Relaxed structures from a DFT study of the aqueous equilibrium [SnCl(H2O)3]⁺ ⇌ [SnCl(OH)(H2O)2] + H⁺

They can include metastable forms and fragments. Learned potentials proposed many of the starting structures.

A dissolved species (1 Cl, 6 H, 3 O and 1 Sn atoms, charge +1, singlet), relaxed in B3LYP-D4 in a continuum of water:
11
pbc="F F F"
Sn 0.031 -0.274 -1.234
Cl -1.616 1.578 -0.916
O 0.51 -0.321 1.065
O -1.776 -1.735 -0.324
O 1.733 1.533 -0.97
H -0.226 -0.605 1.637
H 0.838 0.515 1.44
H -2.214 -1.438 0.492
H -1.464 -2.636 -0.132
H 1.561 2.193 -0.278
H 2.623 1.191 -0.78

A dissolved species (1 Cl, 8 H, 4 O and 1 Sn atoms, charge +1, singlet), relaxed in B3LYP-D4 in a continuum of water:
14
pbc="F F F"
Sn 0.271 0.217 -0.377
Cl 1.121 -1.012 1.632
O 1.22 2.325 0.994
O 0.942 -2.137 -1.538
O -1.584 -1.366 -0.41
O -1.427 1.161 1.084
H 1.481 3.042 0.394
H 2.022 2.125 1.504
H 1.682 -2.578 -1.09
H 1.237 -2.022 -2.456
H -2.376 -1.034 -0.866
H -1.269 -2.118 -0.945
H -1.066 1.992 1.441
H -2.254 1.405 0.634

A dissolved species (1 Cl, 10 H, 5 O and 1 Sn atoms, charge +1, singlet), relaxed in B3LYP-D4 in a continuum of water:
17
pbc="F F F"
Sn 0.246 0.259 0.026
Cl -2.091 -0.55 0.453
O -0.717 0.952 -2.326
O 0.109 -1.741 -1.828
O 0.293 0.774 2.555
O -0.749 2.584 0.314
O 0.832 -1.893 1.521
H -0.579 0.092 -2.762
H -0.115 1.563 -2.781
H -0.461 -2.473 -1.542
H 0.974 -2.15 -1.995
H 0.621 -0.069 2.914
H 0.976 1.426 2.781
H -1.153 2.881 -0.518
H -0.06 3.242 0.505
H 0.188 -2.613 1.421
H 1.682 -2.284 1.262

A dissolved species (1 Cl, 4 H, 2 O and 1 Sn atoms, charge +1, singlet), relaxed in B3LYP-D4 in a continuum of water:
8
pbc="F F F"
Sn -0.752 -1.235 0.643
Cl -1.139 -1.606 -1.772
O -1.24 1.005 0.267
O 1.448 -0.714 0.108
H -1.061 1.6 1.018
H 1.604 -0.068 -0.605
H 1.996 -0.421 0.859
H -0.856 1.439 -0.517

A dissolved species (1 Cl, 10 H, 5 O and 1 Sn atoms, charge +1, singlet), relaxed in B3LYP-D4 in a continuum of water:
17
pbc="F F F"
Sn -0.379 -0.062 0.011
Cl 1.815 0.967 0.668
O 0.916 -2.376 0.401
O -1.406 2.022 1.093
O -0.578 -0.542 2.535
O 1.159 -0.967 -2.055
O -0.477 1.845 -1.79
H 1.268 -2.409 -0.507
H 0.292 -3.118 0.454
H -2.338 2.123 0.84
H -1.421 1.914 2.059
H 0.074 -1.206 2.814
H -1.44 -0.94 2.74
H 0.649 -1.1 -2.87
H 1.881 -0.368 -2.306
H 0.001 1.566 -2.588
H -0.018 2.651 -1.499

A dissolved species with 12 outer waters (1 Cl, 30 H, 15 O and 1 Sn atoms, charge +1, singlet), relaxed in B3LYP-D4 in a continuum of water:
47
pbc="F F F"
Sn -1.757 -2.465 -1.162
Cl -3.807 -1.431 -2.201
O -1.497 -0.662 0.243
O -3.327 -3.155 0.642
O -0.579 -0.754 -2.582
H -1.976 -0.706 1.118
H -1.632 0.227 -0.193
H -3.366 -2.45 1.324
H -2.969 -3.942 1.131
H -0.892 0.133 -2.293
H 0.391 -0.756 -2.393
O 0.639 2.966 -0.537
H 0.833 3.935 -0.558
H 1.031 2.619 0.305
O 2.088 -0.542 -1.934
H 2.794 -1.078 -2.324
H 2.268 0.397 -2.197
O 3.583 4.572 -2.261
H 3.204 3.683 -2.454
H 3.74 4.975 -3.128
O -2.685 -1.22 2.537
H -2.043 -1.813 3.005
H -3.055 -0.618 3.2
O 2.247 2.116 -2.537
H 1.744 2.192 -3.363
H 1.616 2.405 -1.822
O 1.49 5.566 -0.762
H 0.933 6.153 -1.296
H 2.249 5.324 -1.348
O -0.923 -3.088 3.428
H -0.148 -3.112 2.802
H -0.55 -3.134 4.321
O 1.047 -3.249 1.59
H 0.664 -3.747 0.851
H 1.195 -2.338 1.23
O 1.774 1.814 1.664
H 1.619 0.876 1.385
H 1.274 1.92 2.487
O 1.258 -0.687 0.679
H 0.286 -0.62 0.545
H 1.631 -0.665 -0.235
O -2.33 -5.135 2.222
H -1.793 -4.503 2.757
H -1.684 -5.728 1.809
O -1.507 1.52 -1.249
H -0.787 2.155 -0.99
H -2.29 2.05 -1.459

A dissolved species with 12 outer waters (1 Cl, 32 H, 16 O and 1 Sn atoms, charge +1, singlet), relaxed in B3LYP-D4 in a continuum of water:
50
pbc="F F F"
Sn -0.065 0.601 0.024
Cl 0.736 -0.198 2.279
O 1.986 2.48 0.459
O 1.851 -0.877 -0.832
O -1.186 -1.504 -0.168
O -2.105 1.352 1.316
H 2.023 3.063 -0.314
H 2.779 1.889 0.386
H 1.689 -1.794 -0.505
H 1.7 -0.91 -1.811
H -2.053 -1.63 0.305
H -1.329 -1.73 -1.128
H -2.018 2.325 1.516
H -2.913 1.224 0.756
O 0.896 3.676 2.701
H 1.353 4.533 2.853
H 1.359 3.259 1.94
O 1.169 -1.024 -3.464
H 0.231 -1.31 -3.346
H 1.148 -0.235 -4.026
O -1.689 3.92 1.975
H -1.735 4.532 1.225
H -0.727 3.891 2.232
O -2.481 -0.445 3.339
H -2.343 0.301 2.704
H -1.58 -0.774 3.49
O -3.49 -1.758 1.189
H -3.2 -1.421 2.076
H -3.889 -2.629 1.334
O 0.261 -4.439 -2.428
H 0.538 -4.188 -1.519
H 1.031 -4.2 -2.995
O -4.301 0.56 -0.092
H -4.158 -0.347 0.265
H -4.133 0.484 -1.044
O 3.917 0.588 0.213
H 4.611 0.75 -0.444
H 3.279 -0.026 -0.224
O -1.202 -2.196 -2.761
H -0.771 -3.094 -2.709
H -2 -2.303 -3.3
O 0.887 -3.306 0.047
H 0.065 -2.781 0.183
H 1.101 -3.704 0.904
O 2.311 -3.476 -4.056
H 2.018 -2.545 -3.921
H 3.191 -3.525 -3.652
O 2.132 6.125 3.215
H 2.016 6.768 2.497
H 3.093 6.049 3.319

A dissolved species (1 Cl, 3 H, 2 O and 1 Sn atoms, singlet), relaxed in B3LYP-D4 in a continuum of water:
7
pbc="F F F"
Sn -0.317 1.188 -0.652
Cl -2.546 0.626 0.385
O -0.013 -1.198 -0.856
O 0.559 1.109 1.23
H 0.002 -1.658 0.001
H 1.492 1.373 1.185
H 0.823 -1.44 -1.292

A dissolved species (1 Cl, 5 H, 3 O and 1 Sn atoms, singlet), relaxed in B3LYP-D4 in a continuum of water:
10
pbc="F F F"
Sn 0.644 -0.474 0.112
Cl -0.837 -1.36 -1.745
O -0.669 1.128 0.383
O 1.659 0.936 -1.818
O -0.984 -1.813 1.636
H -0.356 1.704 1.099
H 2.235 1.634 -1.465
H 0.975 1.411 -2.318
H -1.9 -1.502 1.544
H -0.767 -1.665 2.571

A dissolved species (1 Cl, 1 H, 1 O and 1 Sn atoms, singlet), relaxed in B3LYP-D4 in a continuum of water:
4
pbc="F F F"
Sn -0.815 -0.475 0.993
Cl 0.287 -1.933 -0.711
O -0.024 1.256 0.247
H 0.551 1.152 -0.53

A dissolved species (1 Cl, 5 H, 3 O and 1 Sn atoms, singlet), relaxed in B3LYP-D4 in a continuum of water:
10
pbc="F F F"
Sn 0.061 -0.699 -0.397
Cl -1.476 0.92 -1.599
O 1.9 0.548 -1.74
O 0.395 0.734 1.085
O -2.111 -1.281 0.912
H 1.866 1.507 -1.589
H -2.487 -0.497 1.348
H 0.983 0.381 1.772
H -1.913 -1.895 1.639
H 2.782 0.282 -1.431

A dissolved species (1 Cl, 5 H, 3 O and 1 Sn atoms, singlet), relaxed in B3LYP-D4 in a continuum of water:
10
pbc="F F F"
Sn 0.055 0.484 0.467
Cl -2.35 -0.042 -0.132
O -0.2 -1.595 2.013
O 0.724 -0.928 -0.919
O -0.124 2.106 -1.558
H 0.744 2.497 -1.755
H 1.694 -0.947 -0.938
H -0.816 -1.419 2.744
H -0.373 1.637 -2.372
H 0.645 -1.794 2.449

A dissolved species with 12 outer waters (1 Cl, 29 H, 15 O and 1 Sn atoms, singlet), relaxed in B3LYP-D4 in a continuum of water:
46
pbc="F F F"
Sn 0.331 -0.815 -1.778
Cl 0.137 -2.041 -3.985
O -1.169 0.553 -2.424
O 1.919 0.925 -3.07
O -1.577 -2.225 -0.994
H -1.173 1.307 -1.793
H 1.959 1.618 -2.363
H 1.308 1.281 -3.759
H -2.392 -1.827 -1.388
H -1.603 -2.003 -0.027
O 0.69 1.031 3.528
H -0.108 1.25 2.997
H 0.345 0.504 4.281
O -0.212 1.676 -4.658
H -0.417 2.622 -4.642
H -0.677 1.291 -3.86
O 3.922 -0.921 -3.305
H 4.77 -0.463 -3.207
H 3.239 -0.209 -3.262
O -1.291 -1.382 1.559
H -0.306 -1.368 1.651
H -1.628 -1.732 2.421
O -0.336 -0.647 5.562
H -0.737 -0.195 6.322
H 0.367 -1.196 5.945
O 1.433 -1.075 1.916
H 1.286 -0.276 2.483
H 1.805 -0.734 1.088
O -2.162 -2.121 4.046
H -2.073 -3.058 4.275
H -1.526 -1.651 4.633
O -3.475 -0.762 -2.343
H -2.674 -0.162 -2.406
H -4.112 -0.284 -1.792
O 1.833 2.644 -0.964
H 0.866 2.696 -0.761
H 2.115 3.561 -1.095
O -0.878 2.596 -0.495
H -1.145 2.171 0.36
H -1.364 3.432 -0.539
O -1.52 1.314 1.814
H -2.38 1.546 2.195
H -1.543 0.329 1.678
O 3.552 -2.76 -1.254
H 3.665 -2.081 -1.961
H 2.933 -2.357 -0.627

A dissolved species with 12 outer waters (1 Cl, 27 H, 14 O and 1 Sn atoms, singlet), relaxed in B3LYP-D4 in a continuum of water:
43
pbc="F F F"
Sn 1.508 2.097 -2.755
Cl -0.851 1.926 -3.737
O 1.453 -0.094 -2.217
O 0.702 2.363 -0.823
H 1.935 -0.336 -1.366
H 1.405 2.206 -0.154
H 1.602 -0.812 -2.896
O -2.897 0.267 1.597
H -2.464 0.53 0.754
H -2.134 0.131 2.211
O 0.492 2.406 2.894
H -0.03 2.964 2.258
H 0.576 2.932 3.703
O -3.483 -2.286 0.806
H -3.427 -2.878 1.571
H -3.346 -1.373 1.173
O -0.816 3.754 0.917
H -0.599 4.698 0.882
H -0.289 3.338 0.183
O -1.106 -1.981 -0.576
H -1.957 -2.221 -0.136
H -1.173 -1 -0.7
O 2.598 1.878 1.245
H 1.939 2.091 1.952
H 3.335 2.494 1.366
O 1.584 -2.065 -3.992
H 0.827 -2.593 -3.625
H 2.36 -2.641 -3.915
O 2.666 -0.629 0.071
H 2.712 0.247 0.519
H 2.012 -1.142 0.603
O -0.588 -3.296 -2.914
H -0.467 -4.229 -2.681
H -0.789 -2.839 -2.057
O -1.435 0.736 -0.726
H -0.609 1.29 -0.655
H -1.77 0.957 -1.612
O -0.657 -0.124 3.16
H -0.209 0.748 3.079
H -0.137 -0.746 2.602
O 0.672 -1.922 1.462
H 0.018 -2.034 0.721
H 0.834 -2.813 1.809

A dissolved species with 12 outer waters (1 Cl, 31 H, 16 O and 1 Sn atoms, singlet), relaxed in B3LYP-D4 in a continuum of water:
49
pbc="F F F"
Sn -1.208 -1.049 -0.024
Cl -1.324 -0.747 -3.042
O 0.733 -0.233 0.008
O -0.885 -0.731 2.368
O 0.535 -3.368 0.115
O -1.91 1.26 0.065
H 1.209 -0.27 -0.843
H -1.681 -1.077 2.847
H -0.844 0.236 2.568
H 0.281 -4.229 0.481
H 1.236 -3.01 0.707
H -1.708 1.631 0.957
H -2.898 1.324 -0.075
O -4.519 1.303 -0.493
H -5.083 1.016 0.242
H -4.556 0.563 -1.153
O 2.697 -0.463 -2.229
H 3.344 -0.533 -1.486
H 2.287 -1.352 -2.338
O 0.968 1.467 -3.183
H 0.202 0.861 -3.26
H 1.668 0.882 -2.81
O -0.157 3.113 -1.269
H 0.28 2.565 -1.965
H -0.856 2.528 -0.911
O 4.093 2.149 0.6
H 4.481 2.417 1.446
H 3.113 2.227 0.728
O 1.374 2.199 0.866
H 0.953 2.714 0.137
H 1.164 1.259 0.593
O 2.364 -1.766 1.419
H 2.285 -1.611 2.372
H 1.737 -1.115 0.983
O 1.174 -2.782 -2.542
H 0.387 -2.266 -2.807
H 0.969 -3.074 -1.625
O 4.415 -0.53 -0.052
H 4.351 0.417 0.219
H 3.81 -1.003 0.562
O -3.09 -1.788 3.574
H -3.902 -1.478 3.144
H -3.204 -1.553 4.509
O -0.801 1.993 2.459
H -0.959 2.656 3.147
H 0.06 2.221 2.021
O -4.437 -0.677 -2.381
H -3.486 -0.744 -2.623
H -4.661 -1.551 -2.026
